Relaxed surfaces of ZrCaRb2O4 (Pbcm)

Miller indices refer to the conventional cell with roughly a = 6.8 Å, b = 5.8 Å, c = 12.8 Å. A slab's termination, or an adsorbate's site, needn't be the most stable one. Unless it was free, the lattice is the bulk crystal's, which may come from another functional.

A (001) slab (4 Ca, 16 O, 8 Rb and 4 Zr atoms), relaxed in r2SCAN+rVV10:
32
Lattice="5.82 0 0 0 6.8184 0 0 0 28.7303" pbc="T T F"
Rb 5.258 0.53 8.181
Rb 2.542 2.877 8.255
O 0.618 2.296 9.922
O 3.33 0.77 10.039
O 3.513 4.421 10.05
O 0.377 6.082 10.122
Ca 1.425 4.265 11.125
Zr 1.468 0.858 11.154
Ca 4.389 2.556 11.181
Zr 4.352 5.903 11.164
O 2.517 6.085 12.247
O 5.443 0.744 12.272
O 2.276 2.374 12.304
O 5.204 4.442 12.341
Rb 3.445 0.839 14.361
Rb 0.399 2.578 14.359
Rb 3.309 4.241 14.372
Rb 0.535 5.979 14.37
O 2.294 2.377 16.389
O 5.186 4.444 16.426
O 5.427 0.734 16.483
O 2.533 6.075 16.458
Ca 1.479 4.262 17.55
Zr 1.442 0.916 17.566
Ca 4.335 2.553 17.605
Zr 4.378 5.96 17.576
O 3.287 0.736 18.608
O 0.603 2.397 18.681
O 0.42 6.048 18.691
O 3.528 4.522 18.808
Rb 5.452 3.942 20.475
Rb 2.348 6.288 20.55

A (110) slab (12 Ca, 48 O, 24 Rb and 12 Zr atoms), relaxed in r2SCAN+rVV10:
96
Lattice="8.9645 0 0 0 12.8303 0 0 0 29.4459" pbc="T T F"
Rb 3.141 3.208 7.59
O 4.609 1.078 8.439
O 4.609 5.337 8.439
Rb 8.844 3.208 8.813
Ca 6.573 6.486 8.836
Rb 1.374 9.623 8.85
Ca 6.573 12.759 8.836
O 8.53 7.582 9.259
O 8.53 11.663 9.259
O 1.67 1.211 9.599
O 1.67 5.204 9.599
Zr 3.531 0.236 9.932
Zr 3.531 6.179 9.932
Rb 5.579 3.208 10.003
O 5.136 7.513 10.143
O 5.136 11.733 10.143
Rb 7.124 9.623 10.347
O 7.567 1.206 10.398
O 7.567 5.209 10.398
Zr 0.292 6.426 10.723
Zr 0.292 12.82 10.723
O 2.181 7.505 10.967
O 2.181 11.741 10.967
Rb 2.166 3.208 11.377
Rb 4.024 9.623 11.446
O 4.129 1.241 11.505
O 4.129 5.174 11.505
Ca 6.104 6.417 12.03
Ca 6.104 12.828 12.03
O 8.155 7.469 12.292
O 8.155 11.776 12.292
Rb 7.983 3.208 12.359
Rb 0.937 9.623 12.499
O 0.818 1.097 12.7
O 0.818 5.318 12.7
Ca 2.878 6.434 13.113
Ca 2.878 12.812 13.113
Rb 4.883 3.208 13.433
O 4.865 7.56 13.653
Rb 6.761 9.623 13.694
O 4.865 11.686 13.653
O 6.784 1.108 13.969
O 6.784 5.307 13.969
Zr 8.699 0.013 14.153
Zr 8.699 6.402 14.153
O 1.408 7.584 14.493
O 1.408 11.661 14.493
Rb 1.702 3.208 14.578
Rb 3.484 9.623 14.868
O 3.778 1.169 14.952
O 3.778 5.246 14.952
Zr 5.451 6.428 15.293
Zr 5.451 12.818 15.293
O 7.367 7.523 15.477
O 7.367 11.723 15.477
O 0.321 1.144 15.793
Rb 7.39 3.208 15.752
O 0.321 5.271 15.793
Rb 0.303 9.623 16.013
Ca 2.308 0.019 16.332
Ca 2.308 6.396 16.332
O 4.368 7.512 16.746
O 4.368 11.734 16.746
Rb 4.249 3.208 16.947
Rb 6.167 9.623 17.087
O 5.996 1.054 17.154
O 5.996 5.361 17.154
Ca 8.046 0.002 17.416
Ca 8.046 6.413 17.416
O 1.058 7.656 17.94
O 1.058 11.589 17.94
Rb 1.162 3.208 18
Rb 3.02 9.623 18.069
O 3.005 1.089 18.479
O 3.005 5.326 18.479
Zr 4.894 0.011 18.723
Zr 4.894 6.404 18.723
O 6.583 7.621 19.048
O 6.583 11.624 19.048
Rb 7.026 3.208 19.099
O 0.05 1.098 19.303
O 0.05 5.317 19.303
Rb 8.571 9.623 19.443
Zr 1.655 6.651 19.514
Zr 1.655 12.594 19.514
O 3.516 7.626 19.847
O 3.516 11.619 19.847
O 5.621 1.167 20.187
O 5.621 5.248 20.187
Ca 7.577 0.071 20.61
Rb 3.812 3.208 20.596
Ca 7.577 6.344 20.61
Rb 5.307 9.623 20.632
O 0.577 7.493 21.007
O 0.577 11.752 21.007
Rb 2.045 9.623 21.856

A (011) slab (8 Ca, 32 O, 16 Rb and 8 Zr atoms), relaxed in r2SCAN+rVV10:
64
Lattice="6.8184 0 0 0 14.0886 0 0 0 26.6985" pbc="T T F"
O 0.551 1.073 8.281
O 4.422 13.844 8.297
Rb 4.254 11.257 8.556
Rb 0.845 11.383 8.553
O 6.17 8.98 8.965
O 2.375 9.121 9.231
Ca 2.528 0.544 9.318
Zr 5.862 0.5 9.407
Rb 0.801 3.949 9.438
Rb 4.249 4.27 9.417
Ca 4.268 7.776 9.474
O 2.374 6.296 9.622
Zr 0.886 7.793 9.605
O 6.102 6.235 9.933
O 4.424 1.602 10.408
O 6.109 12.897 10.58
O 2.353 12.793 10.709
O 0.772 1.181 10.999
Rb 5.973 10.265 11.544
O 0.774 7.926 11.595
Rb 2.595 10.242 11.705
O 4.454 7.851 11.759
Ca 2.581 6.434 12.026
Zr 5.916 6.409 12.044
Ca 4.239 13.448 12.002
Zr 0.897 13.524 12.034
Rb 2.581 2.785 12.313
O 4.431 5.049 12.274
Rb 5.958 2.716 12.453
O 0.743 5.032 12.523
O 2.431 0.067 13.278
O 0.759 11.736 13.305
O 4.388 11.617 13.42
O 6.06 14.037 13.394
O 6.076 6.652 14.175
Rb 0.861 8.968 14.246
O 2.388 6.635 14.425
Rb 4.238 8.899 14.385
Zr 0.903 5.276 14.654
Ca 4.237 5.251 14.672
Zr 5.921 12.249 14.665
Ca 2.579 12.325 14.696
O 2.365 3.834 14.94
Rb 4.223 1.443 14.994
O 6.044 3.758 15.104
Rb 0.845 1.419 15.155
O 6.047 10.503 15.7
O 4.466 12.98 15.989
O 0.71 12.876 16.118
O 2.394 10.083 16.29
O 0.716 5.449 16.766
Zr 5.932 3.891 17.093
O 4.444 5.388 17.076
Ca 2.55 3.909 17.224
Rb 2.569 7.415 17.281
Rb 6.017 7.735 17.26
Zr 0.956 11.184 17.292
Ca 4.29 11.14 17.38
O 4.443 2.564 17.468
O 0.648 2.704 17.734
Rb 5.973 0.301 18.146
Rb 2.564 0.427 18.142
O 6.267 10.611 18.417
O 2.396 11.929 18.402

A (010) slab (8 Ca, 32 O, 16 Rb and 8 Zr atoms), relaxed in r2SCAN+rVV10 with the first 32 atoms held:
64
Lattice="6.8184 0 0 0 12.8303 0 0 0 28.6156" pbc="T T F"
Rb 2.579 3.208 11.799
O 6.082 7.512 11.786
O 6.082 11.734 11.786
Rb 5.984 3.208 11.936
O 2.371 7.581 12.017
O 2.371 11.664 12.017
Zr 0.885 0 12.853
Ca 4.255 0 12.853
Zr 0.885 6.415 12.853
Ca 4.255 6.415 12.853
O 2.371 1.166 13.688
O 2.371 5.249 13.688
Rb 5.984 9.623 13.77
O 6.082 1.096 13.919
O 6.082 5.319 13.919
Rb 2.579 9.623 13.906
Rb 4.24 3.208 14.709
O 0.736 7.512 14.696
O 0.736 11.734 14.696
Rb 0.835 3.208 14.846
O 4.447 7.581 14.927
O 4.447 11.664 14.927
Ca 2.563 0 15.763
Zr 5.934 0 15.763
Ca 2.563 6.415 15.763
Zr 5.934 6.415 15.763
O 4.447 1.166 16.598
O 4.447 5.249 16.598
Rb 0.835 9.623 16.68
O 0.736 1.096 16.829
O 0.736 5.319 16.829
Rb 4.24 9.623 16.816
Rb 6.017 9.623 7.802
Rb 2.626 9.623 7.95
O 0.688 7.489 8.993
O 0.688 11.757 8.993
O 4.456 7.714 9.171
O 4.456 11.531 9.171
Ca 2.564 6.486 9.964
Zr 5.949 6.587 10.035
Zr 5.949 12.659 10.035
Ca 2.564 12.759 9.964
O 4.452 1.073 10.736
O 4.452 5.342 10.736
Rb 0.859 9.623 10.842
O 0.732 1.033 11.024
O 0.732 5.382 11.024
Rb 4.216 9.623 11.053
Rb 2.603 3.208 17.562
O 6.086 7.448 17.591
O 6.086 11.797 17.591
Rb 5.96 3.208 17.773
O 2.367 7.488 17.88
O 2.367 11.757 17.88
Zr 0.869 0.172 18.581
Zr 0.869 6.244 18.581
Ca 4.254 0.071 18.651
Ca 4.254 6.344 18.651
O 2.362 1.299 19.445
O 2.362 5.116 19.445
O 6.13 1.073 19.623
O 6.13 5.342 19.623
Rb 4.193 3.208 20.666
Rb 0.801 3.208 20.814

A (001) slab (8 Ca, 32 O, 16 Rb and 8 Zr atoms), relaxed in r2SCAN+rVV10 with the first 36 atoms held:
64
Lattice="5.82 0 0 0 6.8184 0 0 0 41.5606" pbc="T T F"
Rb 3.448 0.835 14.365
Rb 0.401 2.579 14.365
Rb 3.311 4.24 14.365
Rb 0.538 5.984 14.365
O 2.291 2.371 16.407
O 5.201 4.447 16.407
O 5.431 0.736 16.476
O 2.521 6.082 16.476
Zr 1.455 0.885 17.573
Ca 4.365 2.563 17.573
Ca 1.455 4.255 17.573
Zr 4.365 5.934 17.573
O 3.299 0.736 18.669
O 0.619 2.371 18.739
O 3.53 4.447 18.739
O 0.389 6.082 18.669
Rb 5.282 0.835 20.78
Rb 2.509 2.579 20.78
Rb 5.419 4.24 20.78
Rb 2.372 5.984 20.78
O 0.619 2.371 22.822
O 3.53 4.447 22.822
O 3.299 0.736 22.891
O 0.389 6.082 22.891
Zr 1.455 0.885 23.988
Ca 4.365 2.563 23.988
Ca 1.455 4.255 23.988
Zr 4.365 5.934 23.988
O 5.431 0.736 25.084
O 2.521 6.082 25.084
O 2.291 2.371 25.154
O 5.201 4.447 25.154
Rb 3.448 0.835 27.195
Rb 0.401 2.579 27.195
Rb 3.311 4.24 27.195
Rb 0.538 5.984 27.195
Rb 5.258 0.53 8.181
Rb 2.542 2.877 8.255
O 0.618 2.296 9.922
O 3.33 0.77 10.039
O 3.513 4.421 10.05
O 0.377 6.082 10.122
Ca 1.425 4.265 11.125
Zr 1.469 0.858 11.154
Ca 4.389 2.556 11.181
Zr 4.353 5.903 11.164
O 2.517 6.085 12.247
O 5.444 0.744 12.272
O 2.277 2.374 12.304
O 5.204 4.442 12.341
O 2.294 2.377 29.22
O 5.427 0.734 29.313
O 5.187 4.444 29.257
O 2.534 6.075 29.289
Zr 1.443 0.916 30.396
Ca 4.335 2.553 30.435
Ca 1.479 4.262 30.38
Zr 4.379 5.96 30.406
O 3.287 0.736 31.438
O 0.603 2.397 31.511
O 0.42 6.048 31.522
O 3.528 4.522 31.638
Rb 5.452 3.942 33.306
Rb 2.348 6.288 33.38
